Relaxed structures from a DFT study of these cases:
- (1,3-cyclohexadiene)(p-cymene)ruthenium adsorbed on a full inhibitor layer of butanethiol (bound by BuSH → C4H9S* + ½ H2; 5.7 per nm²) on bare Ru(0001)
- the reaction Ru(cymene)(chd) → C16H21Ru* + H* (by C-H scission; Ru(cymene)(chd) = (1,3-cyclohexadiene)(p-cymene)ruthenium) at a full inhibitor layer of butanethiol (bound by BuSH → C4H9S* + ½ H2; 5.7 per nm²) on bare Ru(0001)
- the reaction [C4H9S]* + Ru(cymene)(chd) → [C4H9S]Ru(cymene)* + chd (Ru(cymene)(chd) = (1,3-cyclohexadiene)(p-cymene)ruthenium) at a full inhibitor layer of butanethiol (bound by BuSH → C4H9S* + ½ H2; 5.7 per nm²) on bare Ru(0001)
- the reaction Ru(cymene)(chd) → Ru(cymene)* + chd* (Ru(cymene)(chd) = (1,3-cyclohexadiene)(p-cymene)ruthenium) at a full inhibitor layer of butanethiol (bound by BuSH → C4H9S* + ½ H2; 5.7 per nm²) on bare Ru(0001)
- (1,3-cyclohexadiene)(p-cymene)ruthenium adsorbed on a full inhibitor layer of butanethiol (bound by BuSH → C4H9S* + ½ H2; 5.7 per nm²), less one molecule per cell, on bare Ru(0001)
- the reaction Ru(cymene)(chd) → C16H21Ru* + H* (by C-H scission; Ru(cymene)(chd) = (1,3-cyclohexadiene)(p-cymene)ruthenium) at a full inhibitor layer of butanethiol (bound by BuSH → C4H9S* + ½ H2; 5.7 per nm²), less one molecule per cell, on bare Ru(0001)
- the reaction [C4H9S]* + Ru(cymene)(chd) → [C4H9S]Ru(cymene)* + chd (Ru(cymene)(chd) = (1,3-cyclohexadiene)(p-cymene)ruthenium) at a full inhibitor layer of butanethiol (bound by BuSH → C4H9S* + ½ H2; 5.7 per nm²), less one molecule per cell, on bare Ru(0001)
- the reaction Ru(cymene)(chd) → Ru(cymene)* + chd* (Ru(cymene)(chd) = (1,3-cyclohexadiene)(p-cymene)ruthenium) at a full inhibitor layer of butanethiol (bound by BuSH → C4H9S* + ½ H2; 5.7 per nm²), less one molecule per cell, on bare Ru(0001)

They can include metastable forms and reference structures, such as a clean host or a free molecule. Learned potentials proposed many of the starting structures, and made any amorphous part.

A slab (C48H94Ru101S8), relaxed in r2SCAN+rVV10 with the first 50 atoms held:
251
Lattice="13.485 0 0 -6.7425 11.6784 0 0 0 32.5" pbc="T T F"
Ru 0 1.557 6
Ru 2.697 1.557 6
Ru 5.394 1.557 6
Ru 8.091 1.557 6
Ru 10.788 1.557 6
Ru -1.349 3.893 6
Ru 1.348 3.893 6
Ru 4.045 3.893 6
Ru 6.742 3.893 6
Ru 9.439 3.893 6
Ru -2.697 6.229 6
Ru 0 6.229 6
Ru 2.697 6.229 6
Ru 5.394 6.229 6
Ru 8.091 6.229 6
Ru -4.046 8.564 6
Ru -1.349 8.564 6
Ru 1.348 8.564 6
Ru 4.045 8.564 6
Ru 6.742 8.564 6
Ru -5.394 10.9 6
Ru -2.697 10.9 6
Ru 0 10.9 6
Ru 2.697 10.9 6
Ru 5.394 10.9 6
Ru 1.348 0.779 8.126
Ru 4.045 0.779 8.126
Ru 6.742 0.779 8.126
Ru 9.439 0.779 8.126
Ru 12.136 0.779 8.126
Ru 0 3.114 8.126
Ru 2.697 3.114 8.126
Ru 5.394 3.114 8.126
Ru 8.091 3.114 8.126
Ru 10.788 3.114 8.126
Ru -1.349 5.45 8.126
Ru 1.348 5.45 8.126
Ru 4.045 5.45 8.126
Ru 6.742 5.45 8.126
Ru 9.439 5.45 8.126
Ru -2.697 7.786 8.126
Ru 0 7.786 8.126
Ru 2.697 7.786 8.126
Ru 5.394 7.786 8.126
Ru 8.091 7.786 8.126
Ru -4.046 10.121 8.126
Ru -1.349 10.121 8.126
Ru 1.348 10.121 8.126
Ru 4.045 10.121 8.126
Ru 6.742 10.121 8.126
Ru 8.09 1.548 10.218
Ru 10.791 1.553 10.239
Ru 4.042 3.889 10.243
Ru 9.446 3.885 10.245
Ru -2.697 6.232 10.242
Ru -0.005 6.221 10.233
Ru 5.4 6.239 10.23
Ru 8.083 6.237 10.244
Ru -4.044 8.564 10.237
Ru -1.339 8.55 10.237
Ru 4.053 8.566 10.23
Ru 0.009 10.905 10.242
Ru 2.697 10.904 10.231
Ru 0.019 1.554 10.278
Ru 2.677 1.554 10.258
Ru 5.392 1.555 10.25
Ru -1.354 3.889 10.257
Ru 1.354 3.883 10.261
Ru 6.731 3.893 10.25
Ru 2.688 6.234 10.263
Ru 1.357 8.557 10.255
Ru 6.739 8.569 10.257
Ru -5.385 10.919 10.269
Ru -2.702 10.904 10.252
Ru 5.403 10.908 10.257
Ru 4.066 0.762 12.311
Ru 6.762 0.768 12.313
Ru 9.427 0.777 12.283
Ru 12.11 0.773 12.331
Ru 5.398 3.102 12.32
Ru 8.079 3.15 12.275
Ru 10.776 3.105 12.321
Ru -1.344 5.443 12.314
Ru 4.044 5.448 12.291
Ru 9.46 5.422 12.299
Ru 1.346 5.488 12.304
Ru 6.757 5.454 12.317
Ru -2.677 7.759 12.303
Ru 0.01 7.818 12.305
Ru 2.706 7.769 12.329
Ru 5.424 7.77 12.311
Ru 8.088 7.792 12.309
Ru -4.018 10.122 12.307
Ru -1.344 10.105 12.281
Ru 1.342 10.111 12.316
Ru 4.051 10.127 12.299
Ru 6.758 10.153 12.313
Ru 2.716 3.144 12.357
Ru -0.025 3.175 12.355
Ru 1.316 0.703 12.461
H 1.368 2.303 13.287
S -4.02 8.434 14.036
S 4.146 8.601 14.014
S 5.419 1.195 14.15
S 10.685 1.411 14.103
S 8.017 4.618 14.1
S 0.131 9.283 14.146
S 3.776 4.181 14.187
S -0.266 4.669 14.2
H 7.114 10.527 14.406
C -5.752 11.471 14.462
H -4.746 11.095 14.683
H 1.124 2.534 15.142
H 1.695 7.843 15.209
H 8.932 0.253 15.283
H -2.296 4.323 15.448
H 6.29 7.18 15.415
H -1.637 10.853 15.434
H 7.812 2.714 15.544
C 0.716 8.207 15.533
C 9.967 0.473 15.554
H 12.925 0.824 15.571
H 9.069 6.701 15.571
H 0.038 7.352 15.565
H 3.78 11.21 15.562
C 5.006 0.237 15.672
C 0.493 0.557 15.719
H -1.138 3.007 15.674
H 6.431 3.813 15.671
C 7.523 3.76 15.665
C -1.252 4.091 15.672
H 2.813 5.788 15.729
C -4.198 7.759 15.734
C 4.775 8.645 15.746
H 3.951 0.468 15.825
H 1.956 4.248 15.754
C 2.944 4.702 15.755
H 5.47 9.488 15.788
H 4.747 6.52 15.874
H 2.358 1.633 16.006
C 1.285 1.837 15.959
C 5.443 7.331 16.096
H -2.096 7.546 16.093
H 8.408 8.249 16.161
H 3.91 8.867 16.376
C -2.974 7.961 16.6
H -2.784 9.033 16.72
H 6.856 0.278 16.751
H 9.497 2.142 16.82
H 4.063 3.185 16.78
H 9.239 4.317 16.831
H 1.433 9.817 16.756
H -4.043 10.981 16.845
C 5.831 0.644 16.877
C 10.081 1.219 16.862
H 5.893 1.735 16.933
H 0.989 2.293 16.907
C 3.792 4.237 16.927
C 8.147 4.404 16.884
H 4.736 4.791 16.934
H 7.932 5.476 16.882
C 0.79 8.934 16.857
H 11.115 1.536 17.025
C -0.79 4.693 16.985
H 0.304 4.693 17.041
H -1.099 5.742 17.045
C -6.169 11.375 16.978
H -0.202 9.298 17.147
C -4.951 10.803 17.407
H 5.257 11.621 17.542
C 5.901 7.259 17.552
H 2.327 7.649 17.59
H 6.308 6.261 17.736
H 6.724 7.962 17.704
C 6.188 11.147 17.802
H 8.526 0.201 17.936
H -3.106 6.222 17.871
C 1.351 8.006 17.927
H 3.307 11.034 17.938
C 9.604 0.355 18.028
H 11.066 3.736 18.032
H 0.723 7.11 17.993
C -3.168 7.311 17.972
H -1.65 10.701 18.081
C 5.216 0.108 18.168
H 7.861 2.717 18.193
H -0.888 2.905 18.168
C 7.63 3.787 18.179
C -1.345 3.902 18.172
H 6.538 3.855 18.189
H 4.202 0.512 18.267
H 2.319 3.62 18.343
C 3.096 4.384 18.276
H 2.575 5.347 18.329
H -4.186 7.513 18.32
H 3.988 6.812 18.447
H 4.373 8.524 18.444
C 4.799 7.529 18.563
C -4.894 9.975 18.552
H -1.152 7.467 18.76
H -3.938 9.6 18.884
C 6.23 10.298 18.945
C -2.161 7.798 19.005
H -2.133 8.889 19.052
Ru 1.022 0.124 19.314
C 1.481 8.654 19.298
H 2.141 9.524 19.259
C 7.43 9.66 19.327
C 6.024 0.431 19.418
C 9.941 0.94 19.39
H 4.621 3.317 19.389
C 4.065 4.255 19.444
C 8.194 4.462 19.422
H 4.799 5.062 19.436
H 7.939 5.525 19.435
H 0.261 11.625 19.396
H 11.023 1.027 19.507
H 6.192 1.507 19.513
H 9.512 1.937 19.515
H 9.285 4.389 19.455
C -1.113 4.579 19.516
H 0.932 2.996 19.574
H -0.086 4.944 19.609
H -1.773 5.434 19.64
H 5.164 7.451 19.589
H 5.342 10.177 19.553
H 3.249 1.864 19.706
H 0.51 8.994 19.666
H -2.396 7.434 20.008
H 1.893 7.956 20.031
H 9.565 0.312 20.201
C 2.386 1.483 20.231
C 1.108 2.101 20.153
H 7.405 7.69 20.177
H 5.51 0.096 20.321
H -1.297 3.895 20.346
H 7.801 4.011 20.336
H 3.547 4.275 20.405
C 7.52 8.732 20.496
H -0.943 1.706 20.62
C 0.071 1.366 20.809
H -3.461 11.327 20.888
C 2.381 0.257 20.969
H -4.994 8.822 20.986
H 6.743 8.946 21.231
C 0.282 0.801 22.2
C 1.673 0.167 22.305
H 12.989 0.059 22.401
H -5.143 10.796 22.604
H 0.152 1.592 22.951
H 2.275 0.661 23.079

A slab (C32H72Ru100S8), relaxed in r2SCAN+rVV10 with the first 50 atoms held:
212
Lattice="13.485 0 0 -6.7425 11.6784 0 0 0 27.5" pbc="T T F"
Ru 0 1.557 6
Ru 2.697 1.557 6
Ru 5.394 1.557 6
Ru 8.091 1.557 6
Ru 10.788 1.557 6
Ru -1.349 3.893 6
Ru 1.348 3.893 6
Ru 4.045 3.893 6
Ru 6.742 3.893 6
Ru 9.439 3.893 6
Ru -2.697 6.229 6
Ru 0 6.229 6
Ru 2.697 6.229 6
Ru 5.394 6.229 6
Ru 8.091 6.229 6
Ru -4.046 8.564 6
Ru -1.349 8.564 6
Ru 1.348 8.564 6
Ru 4.045 8.564 6
Ru 6.742 8.564 6
Ru -5.394 10.9 6
Ru -2.697 10.9 6
Ru 0 10.9 6
Ru 2.697 10.9 6
Ru 5.394 10.9 6
Ru 1.348 0.779 8.126
Ru 4.045 0.779 8.126
Ru 6.742 0.779 8.126
Ru 9.439 0.779 8.126
Ru 12.136 0.779 8.126
Ru 0 3.114 8.126
Ru 2.697 3.114 8.126
Ru 5.394 3.114 8.126
Ru 8.091 3.114 8.126
Ru 10.788 3.114 8.126
Ru -1.349 5.45 8.126
Ru 1.348 5.45 8.126
Ru 4.045 5.45 8.126
Ru 6.742 5.45 8.126
Ru 9.439 5.45 8.126
Ru -2.697 7.786 8.126
Ru 0 7.786 8.126
Ru 2.697 7.786 8.126
Ru 5.394 7.786 8.126
Ru 8.091 7.786 8.126
Ru -4.046 10.121 8.126
Ru -1.349 10.121 8.126
Ru 1.348 10.121 8.126
Ru 4.045 10.121 8.126
Ru 6.742 10.121 8.126
Ru 2.68 1.553 10.246
Ru 5.39 1.556 10.249
Ru 8.097 1.55 10.221
Ru 10.794 1.556 10.233
Ru -2.698 6.238 10.245
Ru -0.004 6.224 10.238
Ru 5.397 6.237 10.241
Ru 8.084 6.237 10.247
Ru -4.045 8.57 10.236
Ru -1.346 8.552 10.249
Ru 4.053 8.565 10.234
Ru 6.742 8.563 10.241
Ru 0.009 10.906 10.245
Ru 2.703 10.908 10.237
Ru 0.011 1.549 10.255
Ru -1.353 3.887 10.259
Ru 1.357 3.885 10.255
Ru 4.044 3.889 10.256
Ru 6.732 3.896 10.255
Ru 9.451 3.887 10.251
Ru 2.692 6.233 10.272
Ru 1.357 8.556 10.258
Ru -5.387 10.909 10.263
Ru -2.701 10.903 10.261
Ru 5.399 10.907 10.261
Ru 1.345 0.783 12.311
Ru 4.043 0.768 12.32
Ru 6.783 0.767 12.307
Ru 9.44 0.772 12.297
Ru 0.018 3.142 12.327
Ru 2.7 3.118 12.343
Ru 5.405 3.098 12.33
Ru 10.786 3.107 12.33
Ru 8.088 3.154 12.283
Ru -1.353 5.448 12.319
Ru 4.04 5.437 12.314
Ru 9.462 5.421 12.308
Ru 1.346 5.465 12.314
Ru 6.753 5.454 12.323
Ru -2.683 7.768 12.318
Ru 0.008 7.823 12.314
Ru 2.707 7.77 12.336
Ru 5.431 7.777 12.32
Ru 8.082 7.807 12.313
Ru -1.343 10.11 12.291
Ru 1.346 10.115 12.318
Ru 4.056 10.125 12.312
Ru -4.056 10.17 12.347
Ru 6.758 10.158 12.288
Ru 12.183 0.749 12.358
S -4.05 8.536 14.017
S 4.137 8.586 14.035
S 5.431 1.257 14.107
S 10.754 1.433 14.071
S -0.173 4.642 14.122
S 8.047 4.651 14.095
S 0.113 9.309 14.135
S 3.701 4.135 14.219
H 1.57 7.827 15.301
H 9.021 0.661 15.534
H -1.907 3.716 15.469
H -1.681 11.024 15.505
H 3.645 11.222 15.456
C 10.11 0.59 15.6
H 8.084 2.783 15.6
H 5.989 7.021 15.583
C 0.635 8.31 15.601
C 4.973 0.419 15.694
H 6.593 3.734 15.72
C 7.685 3.795 15.695
C -0.877 3.989 15.707
H 1.793 4.046 15.658
C 2.743 4.57 15.744
H 2.545 5.645 15.743
H 9.103 6.973 15.73
H -0.127 7.536 15.713
H 3.915 0.664 15.829
C -4.375 8.066 15.762
C 4.678 8.69 15.806
H 5.437 9.479 15.819
H -0.32 3.069 15.905
H 8.098 8.418 15.978
H 4.425 6.617 16.254
C 5.224 7.362 16.292
H -2.348 8.374 16.403
H 3.805 9.021 16.375
H 6.851 0.553 16.73
H -1.429 5.824 16.686
H 1.552 9.916 16.697
H 9.349 4.579 16.804
C -3.363 8.596 16.757
H -3.441 9.686 16.822
C 5.812 0.875 16.871
C 10.651 1.173 16.886
H 11.747 1.171 16.866
H 5.827 1.968 16.915
H 3.73 3.039 16.872
C 8.255 4.53 16.888
C -0.783 4.956 16.869
H 7.9 5.565 16.885
C 0.791 9.142 16.856
H 10.341 2.221 16.971
C 3.513 4.11 16.969
H 4.487 4.613 17.013
H 0.24 5.339 16.954
H -0.146 9.668 17.071
C 5.807 7.432 17.705
H 6.621 8.166 17.719
H 2.1 7.731 17.801
H 6.267 6.464 17.933
C 1.171 8.26 18.041
H 3.763 11.037 18.024
H 9.058 0.344 18.065
C 10.153 0.395 18.099
H -2.226 3.958 18.117
H -3.417 6.883 18.052
C -3.583 7.964 18.131
H -1.51 10.91 18.13
C 5.27 0.324 18.187
H 8.202 2.821 18.2
H 1.815 3.788 18.248
C 7.86 3.863 18.202
C -1.178 4.272 18.177
H 0.407 7.485 18.165
H 4.23 0.652 18.307
H -0.599 3.347 18.281
H 6.765 3.817 18.258
C 2.752 4.356 18.268
H 2.463 5.412 18.326
H -4.633 8.083 18.42
H 4.347 8.749 18.648
H 3.999 7.03 18.833
C 4.804 7.769 18.8
H -1.636 8.475 18.936
C -2.69 8.55 19.214
H 7.126 0.417 19.305
H -1.549 6.069 19.336
C 1.335 9.03 19.344
H 2.107 9.797 19.254
C 6.088 0.746 19.4
C 10.599 1.001 19.422
C 8.402 4.59 19.426
H 9.494 4.641 19.405
C -0.969 5.146 19.404
H -2.914 9.607 19.376
H 11.689 1.054 19.481
H 6.096 1.832 19.511
H 10.213 2.017 19.537
H 3.837 2.914 19.466
C 3.565 3.972 19.496
H 4.493 4.549 19.546
H 0.083 5.424 19.51
H 8.03 5.617 19.468
H 0.405 9.533 19.621
H 5.283 7.78 19.781
H -2.821 8.032 20.167
H 1.615 8.369 20.166
H 5.688 0.317 20.321
H 10.246 0.412 20.272
H -1.272 4.629 20.317
H 3.013 4.149 20.421
H 8.11 4.088 20.351
